Relaxed structures from a DFT study of these cases:
- an O vacancy near the interface of amorphous Al2O3 on amorphous In3GaZn2O8
- an O vacancy with 2 N in place of 2 O beside it near the interface of amorphous Al2O3 on amorphous In3GaZn2O8

They can include metastable forms and reference structures, such as a clean host or a free molecule. Learned potentials proposed many of the starting structures, and made any amorphous part.

A periodic cell (Al52Ga10In30N2O155Zn20, charge +1, net moment 1 μB), relaxed in HSE06:
269
Lattice="11 0 0 0 11 0 0 0 26.1985" pbc="T T T"
O 0.348 10.105 0.202
In 8.296 3.497 0.318
O 7.512 9.435 0.27
In 2.556 3.779 0.62
O 5.552 7.12 0.59
Zn 6.864 0.186 0.828
Zn 3.55 0.384 0.766
Ga 5.741 5.246 1.049
O 9.25 5.171 1.003
In 3.489 7.462 1.091
In 9.367 9.123 1.123
O 5.967 3.187 1.158
O 1.34 7.738 1.162
O 3.864 5.219 1.417
In 0.102 6.044 1.412
Zn 0.045 2.49 1.569
O 9.178 2.281 1.716
O 3.274 9.707 1.733
O 3.304 2.079 1.911
Zn 1.335 9.73 1.937
O 1.036 4.031 2.271
O 9.438 7.502 2.438
O 5.847 0.139 2.482
O 0.86 0.849 2.548
O 8.848 10.536 2.598
Zn 8.459 5.726 2.686
In 5.341 2.15 2.811
O 6.521 5.663 2.771
O 3.962 7.298 3.139
Ga 2.345 1.568 3.443
Zn 4.145 5.21 3.404
Ga 10.339 0.151 3.473
Zn 8.876 2.754 3.535
In 4.304 9.504 3.539
O 0.586 6.557 3.632
O 0.241 9.488 3.615
O 7.159 2.001 3.966
O 9.445 4.538 4.026
Ga 10.2 7.768 4.128
O 4.719 3.545 4.231
O 6.153 8.97 4.223
In 7.279 10.731 4.177
O 3.56 0.417 4.275
In 0.654 4.493 4.309
Zn 2.353 7.15 4.27
O 10.017 1.503 4.624
In 6.444 6.943 4.579
O 1.776 2.621 4.842
O 2.682 5.32 4.831
O 8.544 7.182 5.048
O 3.006 8.749 5.198
Zn 1.227 9.506 5.326
In 6.362 2.922 5.649
O 8.804 10.196 5.641
O 6.862 5.03 5.693
O 10.856 8.164 5.895
Zn 4.358 0.546 6.035
O 6.4 0.553 6.033
In 8.97 5.066 6.044
In 3.193 3.849 6.093
O 0.11 4.886 6.307
O 5.258 7.045 6.338
Zn 1.201 1.594 6.439
In 9.114 1.077 6.491
O 4.572 2.411 6.636
O 8.171 3.01 6.798
O 1.334 10.686 6.796
In 8.879 8.465 6.876
Zn 0.415 6.635 7.024
In 3.945 8.365 7.109
Zn 5.887 5.519 7.319
O 10.664 1.855 7.505
O 9.386 6.494 7.637
O 4.345 10.382 7.636
O 2.15 2.874 7.667
O 1.857 7.85 7.805
In 6.461 10.856 8.049
O 4.236 4.737 8.111
O 7.227 8.857 8.108
Ga 0.974 9.549 8.151
O 8.372 0.662 8.478
In 4.003 2.618 8.697
O 10.229 9.257 8.738
In 7.823 2.852 8.906
O 6.909 4.859 8.926
O 5.959 1.832 8.971
In 0.379 3.022 8.961
Zn 8.69 5.688 9.233
O 4.387 8.19 9.32
O 9.566 3.955 9.727
Zn 2.405 7.648 9.715
O 1.84 9.775 9.784
In 3.958 10.245 9.88
O 3.235 1.203 10.05
In 4.967 5.188 10.034
In 6.613 8.322 10.028
O 6.053 10.37 10.224
In 9.269 0.229 10.281
O 1.823 3.698 10.289
Ga 10.188 8.215 10.289
O 10.855 1.494 10.428
O 0.589 7.069 10.444
O 8.576 7.305 10.392
Zn 1.458 0.487 10.673
O 4.598 3.323 10.823
O 8.02 1.856 10.945
O 3.233 6.295 10.933
Zn 6.008 1.653 10.957
O 6.072 6.529 11.11
In 1.368 5.39 11.344
Ga 2.964 2.75 11.525
O 9.985 9.626 11.549
In 9.443 3.103 11.884
Zn 8.002 6.428 12.084
In 4.472 7.56 12.098
O 3.621 9.54 12.057
O 2.009 1.379 12.336
O 10.974 4.383 12.542
O 6.207 8.643 12.501
O 8.045 4.575 12.567
O 5.298 1.256 12.705
O 2.633 4.17 12.872
Zn 5.457 10.377 12.906
O 9.963 1.46 13.271
Ga 9.952 8.983 13.347
O 8.673 7.702 13.375
Ga 0.756 1.212 13.641
In 2.388 9.175 13.667
Al 1.124 4.053 13.815
O 0.576 8.066 13.774
O 3.54 7.254 13.921
O 5.441 4.058 13.972
Al 7.197 4.467 14.099
Zn 3.831 5.172 14.076
Ga 5.755 2.216 14.171
In 6.927 8.183 14.456
O 1.242 10.706 14.515
N 7.614 2.638 14.577
O 6.284 10.209 14.705
O 0.997 2.638 14.751
O 1.26 5.365 14.89
O 9.463 9.978 14.852
In 9.037 1.143 15.213
N 7.214 5.942 15.175
Al 0.663 6.974 15.204
O 3.076 9.328 15.647
O 5.178 1.582 15.854
O 3.956 5.772 15.98
O 10.104 7.253 15.957
Al 3.613 7.629 16.025
O 5.497 7.715 16.035
Al 6.06 0.026 16.221
Al 9.732 9.006 16.321
Al 1.795 10.431 16.259
O 2.869 3.483 16.396
Al 5.707 5.842 16.369
Al 8.523 6.487 16.372
O 1.893 7.084 16.437
Al 1.18 2.593 16.567
Al 2.215 5.184 16.595
O 10.303 2.057 16.653
O 8.075 8.317 16.704
O 7.737 0.346 16.771
O 1.978 1.051 16.869
Al 4.426 2.86 16.943
O 0.26 9.685 16.966
O 5.694 4.149 17.161
O 0.504 4.224 17.172
O 8.8 5.044 17.353
O 5.431 9.889 17.426
Al 9.757 3.531 17.492
Al 6.431 8.315 17.508
O 7.992 2.801 17.877
O 6.684 6.392 17.901
O 3.883 7.761 17.956
Al 7.222 4.365 18.076
O 2.548 10.196 18.206
Al 7.86 1.143 18.355
O 4.171 1.96 18.425
O 2.453 5.296 18.389
Al 4.065 9.416 18.431
Al 2.488 1.073 18.705
Al 0.793 9.575 18.701
O 1.356 2.504 18.807
Al 2.653 6.932 18.919
Al 1.067 4.341 19.06
O 6.439 0.551 19.227
O 1.282 7.967 19.215
O 10.096 3.436 19.284
O 6.745 8.518 19.254
O 10.107 9.049 19.294
O 9.292 0.811 19.356
O 10.969 5.695 19.504
O 0.752 0.159 19.592
Al 10.835 1.803 19.579
Al 7.167 6.779 19.676
O 7.447 4.728 19.832
Al 5.023 1.503 19.95
Al 10.627 7.399 19.941
O 8.872 6.779 20.021
Al 9.376 5.003 20.051
O 4.493 9.362 20.192
Al 6.338 9.966 20.347
Al 9.443 10.306 20.292
O 3.326 0.834 20.385
O 3.401 6.754 20.519
O 5.848 2.827 20.933
O 1.825 4.267 20.863
O 5.886 6.374 20.85
O 7.938 10.166 21.106
O 0.4 1.874 21.302
Al 6.055 4.63 21.307
Al 4.776 7.743 21.293
O 5.518 0.355 21.437
Al 0.903 0.162 21.494
Al 3.742 10.461 21.525
Al 2.903 5.472 21.604
O 2.033 9.81 21.583
O 0.095 7.405 21.655
O 9.716 4.661 21.751
O 10.367 10.376 21.768
O 6.133 8.752 21.97
Al 1.358 3.076 22.075
O 4.318 4.554 22.195
Al 6.398 1.703 22.263
Al 1.66 8.13 22.403
Al 0.105 5.749 22.578
O 3.591 8.261 22.58
O 8.086 2.152 22.699
Al 7.529 9.489 22.681
O 7.113 4.774 22.812
O 1.886 6.295 22.773
Al 8.676 3.881 22.936
O 2.743 2.379 22.982
O 0.658 4.049 23.302
O 3.919 10.886 23.337
O 0.962 0.395 23.461
Al 4.099 3.385 23.514
O 8.959 8.847 23.496
Al 10.426 9.961 23.464
O 7.008 10.975 23.644
O 5.539 2.354 23.685
Al 2.594 0.858 23.896
O 0.715 8.773 23.883
O 10.077 5.942 23.989
O 4.994 6.414 24.053
Al 8.327 1.222 24.238
Al 6.527 5.714 24.229
Al 4.104 7.864 24.205
Al 5.351 10.754 24.375
Al 9.271 7.364 24.489
O 9.764 0.268 24.576
O 9.264 3.473 24.567
O 7.551 7.058 24.83
O 5.351 9.049 24.813
Al 10.974 4.019 24.909
O 3.984 3.386 25.291
Al 0.453 0.671 25.357
O 2.793 8.034 25.353
O 2.279 0.73 25.576
Al 5.655 2.581 25.605
O 6.56 4.563 25.571
Al 0.991 8.428 25.649
O 7.413 1.75 25.658
O 5.147 0.738 25.84
O 0.327 2.409 25.805
Al 6.527 8.161 25.805
O 10.218 7.836 25.886
O 1.028 4.981 25.974

A periodic cell (Al52Ga10In30N2O155Zn20), relaxed in HSE06:
269
Lattice="11 0 0 0 11 0 0 0 26.1985" pbc="T T T"
O 0.347 10.096 0.195
In 8.283 3.498 0.328
O 7.523 9.44 0.255
In 2.559 3.774 0.631
O 5.546 7.129 0.587
Zn 6.899 0.196 0.83
Zn 3.566 0.374 0.766
O 9.248 5.161 1.001
Ga 5.742 5.252 1.05
In 3.484 7.458 1.093
O 1.339 7.735 1.148
In 9.378 9.117 1.106
O 5.969 3.184 1.15
O 3.866 5.219 1.416
In 0.1 6.039 1.406
Zn 0.046 2.46 1.583
O 9.176 2.266 1.699
O 3.279 9.699 1.727
O 3.307 2.068 1.901
Zn 1.341 9.734 1.933
O 1.044 4.002 2.26
O 9.466 7.483 2.394
O 5.854 0.13 2.46
O 0.871 0.83 2.553
O 8.848 10.527 2.572
Zn 8.469 5.717 2.699
In 5.34 2.137 2.802
O 6.529 5.666 2.754
O 3.963 7.294 3.135
Ga 2.357 1.563 3.444
Zn 4.157 5.208 3.414
Ga 10.332 0.129 3.478
Zn 8.875 2.743 3.523
In 4.309 9.498 3.535
O 0.604 6.532 3.593
O 0.243 9.473 3.593
O 7.154 1.992 3.944
O 9.453 4.522 4.019
Ga 10.216 7.743 4.094
O 4.734 3.539 4.213
O 6.158 8.976 4.221
In 7.288 10.735 4.174
O 3.593 0.421 4.263
In 0.668 4.473 4.3
Zn 2.357 7.136 4.276
O 9.999 1.498 4.592
In 6.46 6.944 4.577
O 1.799 2.618 4.838
O 2.695 5.306 4.827
O 8.557 7.19 4.982
O 2.992 8.759 5.174
Zn 1.211 9.508 5.322
In 6.356 2.935 5.625
O 8.847 10.212 5.601
O 6.882 5.043 5.669
O 10.875 8.14 5.845
Zn 4.39 0.546 6.029
O 6.437 0.563 6.037
In 3.177 3.867 6.147
In 8.992 5.005 6.059
O 0.139 4.901 6.275
O 5.204 7.002 6.28
Zn 1.223 1.583 6.435
In 9.113 1.078 6.499
O 4.581 2.41 6.626
O 8.127 3.004 6.78
In 8.914 8.461 6.82
O 1.299 10.681 6.8
Zn 0.407 6.633 7.022
In 3.936 8.359 7.076
O 10.641 2.054 7.316
Zn 5.887 5.515 7.293
O 9.367 6.492 7.579
O 4.37 10.379 7.616
O 2.17 2.822 7.692
O 1.852 7.823 7.781
O 7.192 8.854 7.928
O 4.208 4.714 8.068
In 6.505 10.883 8.057
Ga 0.978 9.528 8.155
O 8.416 0.68 8.533
In 4.024 2.575 8.695
O 10.241 9.168 8.657
In 7.859 2.893 8.919
O 6.864 4.901 8.911
O 5.995 1.842 9.014
In 0.343 2.982 8.954
Zn 8.696 5.699 9.207
O 4.372 8.126 9.22
O 9.573 3.997 9.519
Zn 2.358 7.609 9.707
In 6.567 8.233 9.792
O 1.891 9.691 9.768
In 4.003 10.19 9.854
In 4.89 5.215 9.992
O 3.323 1.152 10.061
O 10.996 1.28 10.152
O 6.095 10.252 10.174
O 1.781 3.692 10.294
O 8.521 7.348 10.319
Ga 10.145 8.239 10.261
In 9.259 0.335 10.427
O 0.513 7.048 10.447
Zn 1.561 0.417 10.671
O 4.563 3.353 10.829
O 3.153 6.284 10.943
Zn 5.986 1.757 10.995
O 8.03 1.959 11.002
O 5.994 6.596 11.013
In 1.225 5.35 11.343
Ga 2.924 2.788 11.527
O 9.972 9.63 11.543
O 3.626 9.522 12.043
Zn 7.895 6.623 12.055
In 4.444 7.538 12.107
O 2.038 1.374 12.323
In 9.054 3.07 12.488
O 7.863 4.811 12.546
O 10.851 4.291 12.59
O 6.158 8.564 12.634
O 5.382 1.235 12.729
O 2.56 4.187 12.874
Zn 5.508 10.354 12.925
O 10.012 1.262 13.224
O 8.683 7.759 13.401
Ga 9.958 9.032 13.364
Ga 0.793 1.186 13.627
In 2.412 9.158 13.677
Al 1.057 4.05 13.825
O 0.575 8.087 13.796
O 3.514 7.236 13.945
O 5.422 4.05 14.058
Al 7.164 4.525 14.136
Zn 3.801 5.135 14.097
Ga 5.942 2.223 14.168
N 7.792 2.724 14.326
In 6.942 8.179 14.523
O 1.297 10.703 14.522
O 0.953 2.621 14.748
O 6.328 10.223 14.741
O 1.223 5.362 14.902
O 9.478 10.001 14.89
In 8.997 1.187 15.204
N 7.216 5.971 15.245
Al 0.655 6.983 15.214
O 3.09 9.32 15.672
O 5.256 1.608 15.846
O 3.95 5.772 16.003
O 10.107 7.266 15.988
Al 3.607 7.62 16.038
O 5.486 7.721 16.084
Al 6.08 0.042 16.244
Al 9.739 9.024 16.343
Al 1.809 10.43 16.263
O 2.866 3.48 16.384
Al 5.7 5.853 16.404
Al 8.533 6.502 16.42
O 1.887 7.077 16.451
Al 1.169 2.589 16.559
Al 2.207 5.181 16.602
O 10.297 2.058 16.673
O 7.754 0.364 16.794
O 8.084 8.332 16.754
O 1.982 1.056 16.869
Al 4.448 2.867 16.908
O 0.278 9.69 16.979
O 0.506 4.221 17.178
O 5.69 4.167 17.198
O 8.815 5.067 17.414
Al 9.752 3.535 17.503
Al 6.434 8.325 17.537
O 5.439 9.905 17.452
O 7.996 2.824 17.909
O 6.679 6.402 17.947
O 3.872 7.766 17.978
Al 7.22 4.385 18.1
O 2.553 10.214 18.222
Al 7.872 1.162 18.366
O 4.186 1.967 18.402
O 2.449 5.294 18.399
Al 4.064 9.422 18.437
Al 2.51 1.093 18.692
Al 0.8 9.585 18.709
O 1.368 2.505 18.821
Al 2.644 6.931 18.927
Al 1.059 4.341 19.064
O 6.45 0.569 19.236
O 1.284 7.979 19.231
O 10.118 3.444 19.293
O 6.746 8.531 19.282
O 10.106 9.056 19.296
O 9.297 0.826 19.372
O 10.972 5.709 19.502
O 0.744 0.158 19.609
Al 10.846 1.806 19.585
Al 7.169 6.794 19.702
Al 5.033 1.524 19.938
O 7.449 4.738 19.861
Al 10.629 7.409 19.947
Al 9.38 5.012 20.045
O 8.876 6.79 20.042
O 4.493 9.375 20.201
Al 9.449 10.316 20.295
O 3.338 0.858 20.376
Al 6.34 9.985 20.353
O 3.398 6.76 20.528
O 5.849 2.841 20.934
O 1.819 4.276 20.875
O 5.887 6.388 20.874
O 7.942 10.178 21.11
O 0.402 1.877 21.312
Al 6.064 4.641 21.314
Al 4.773 7.759 21.299
O 5.522 0.371 21.436
Al 0.903 0.165 21.501
Al 3.749 10.49 21.516
Al 2.902 5.479 21.613
O 2.046 9.825 21.588
O 9.733 4.656 21.738
O 0.102 7.412 21.659
O 10.369 10.375 21.775
O 6.128 8.772 21.983
Al 1.357 3.081 22.081
O 4.318 4.56 22.201
Al 6.407 1.715 22.264
Al 1.666 8.134 22.405
Al 0.1 5.749 22.579
O 3.586 8.254 22.588
O 8.092 2.176 22.691
Al 7.529 9.508 22.684
O 7.123 4.788 22.82
O 1.879 6.294 22.784
Al 8.695 3.908 22.945
O 2.744 2.383 22.987
O 0.652 4.046 23.315
O 3.929 10.894 23.33
O 0.967 0.4 23.464
Al 4.1 3.391 23.517
O 8.954 8.854 23.495
Al 10.422 9.959 23.467
O 7.015 10.998 23.638
O 5.543 2.367 23.684
Al 2.601 0.857 23.897
O 0.719 8.78 23.878
O 10.018 5.932 23.952
O 4.99 6.414 24.059
Al 8.35 1.261 24.236
Al 6.525 5.723 24.233
Al 4.108 7.868 24.209
Al 5.361 10.762 24.37
Al 9.257 7.365 24.478
O 9.768 0.274 24.574
O 9.274 3.435 24.569
O 7.542 7.069 24.832
O 5.352 9.057 24.81
Al 10.987 3.968 24.926
O 3.981 3.385 25.292
O 2.795 8.035 25.35
Al 0.465 0.654 25.355
O 2.29 0.706 25.574
Al 5.653 2.578 25.605
O 6.562 4.572 25.573
Al 0.994 8.423 25.642
O 7.414 1.754 25.655
O 5.15 0.743 25.832
O 0.347 2.385 25.814
Al 6.524 8.171 25.808
O 10.224 7.829 25.86
O 1.02 4.968 25.97
